Relaxed crystal structures

InSeCl (P3m1), relaxed in r2SCAN+rVV10:
{"group": "P3m1", "cell": {"a": 3.897, "c": 6.039}, "sites": [["In", "1a", 0, 0, 0], ["Se", "1b", "1/3", "2/3", 0.2212], ["Cl", "1c", "2/3", "1/3", 0.7267]]}

InSeCl (P-3m1), relaxed in r2SCAN+rVV10:
{"group": "P-3m1", "cell": {"a": 3.897, "c": 12.017}, "sites": [["In", "2c", 0, 0, 0.2427], ["Se", "2d", "1/3", "2/3", 0.131], ["Cl", "2d", "2/3", "1/3", 0.3794]]}

Au2InBSe4 (C2/c), relaxed in r2SCAN+rVV10:
{"group": "C2/c", "cell": {"a": 11.137, "b": 6.303, "c": 12.959, "beta": 125.4}, "sites": [["Au", "4a", 0, 0, 0], ["Au", "4b", 0, 0.5, 0], ["In", "4e", 0, 0.2771, 0.25], ["B", "4e", 0, 0.776, 0.25], ["Se", "8f", 0.1378, 0.5858, 0.2264], ["Se", "8f", 0.1397, 0.9675, 0.4095]]}

Au3InSe4 (Ibam), relaxed in r2SCAN+rVV10:
{"group": "Ibam", "cell": {"a": 6.518, "b": 9.177, "c": 14.151}, "sites": [["In", "4a", 0, 0, 0.25], ["Au", "4c", 0, 0, 0], ["Au", "8i", 0, 0.5, 0.3792], ["Se", "16k", 0.1924, 0.1481, 0.1206]]}

AuInSiSe4 (C2/c), relaxed in r2SCAN+rVV10:
{"group": "C2/c", "cell": {"a": 11.039, "b": 6.474, "c": 12.904, "beta": 125.44}, "sites": [["Au", "4a", 0, 0, 0], ["In", "4e", 0, 0.2865, 0.25], ["Si", "4e", 0, 0.7687, 0.25], ["Se", "8f", 0.1267, 0.5668, 0.2007], ["Se", "8f", 0.1537, 0.9949, 0.4211]]}

Au2InBSe4 (I222), relaxed in r2SCAN+rVV10:
{"group": "I222", "cell": {"a": 6.525, "b": 8.969, "c": 6.306}, "sites": [["In", "2a", 0, 0, 0], ["B", "2c", 0, 0, 0.5], ["Au", "4j", 0, 0.5, 0.2347], ["Se", "8k", 0.1801, 0.1405, 0.3074]]}

Au2InGaSe4 (I222), relaxed in r2SCAN+rVV10:
{"group": "I222", "cell": {"a": 6.681, "b": 9.209, "c": 6.553}, "sites": [["In", "2a", 0, 0, 0], ["Ga", "2c", 0, 0, 0.5], ["Au", "4j", 0, 0.5, 0.2378], ["Se", "8k", 0.2, 0.1508, 0.2701]]}

Au2InAlSe4 (I222), relaxed in r2SCAN+rVV10:
{"group": "I222", "cell": {"a": 6.623, "b": 9.324, "c": 6.534}, "sites": [["In", "2a", 0, 0, 0], ["Al", "2c", 0, 0, 0.5], ["Au", "4j", 0, 0.5, 0.2354], ["Se", "8k", 0.198, 0.1504, 0.2716]]}
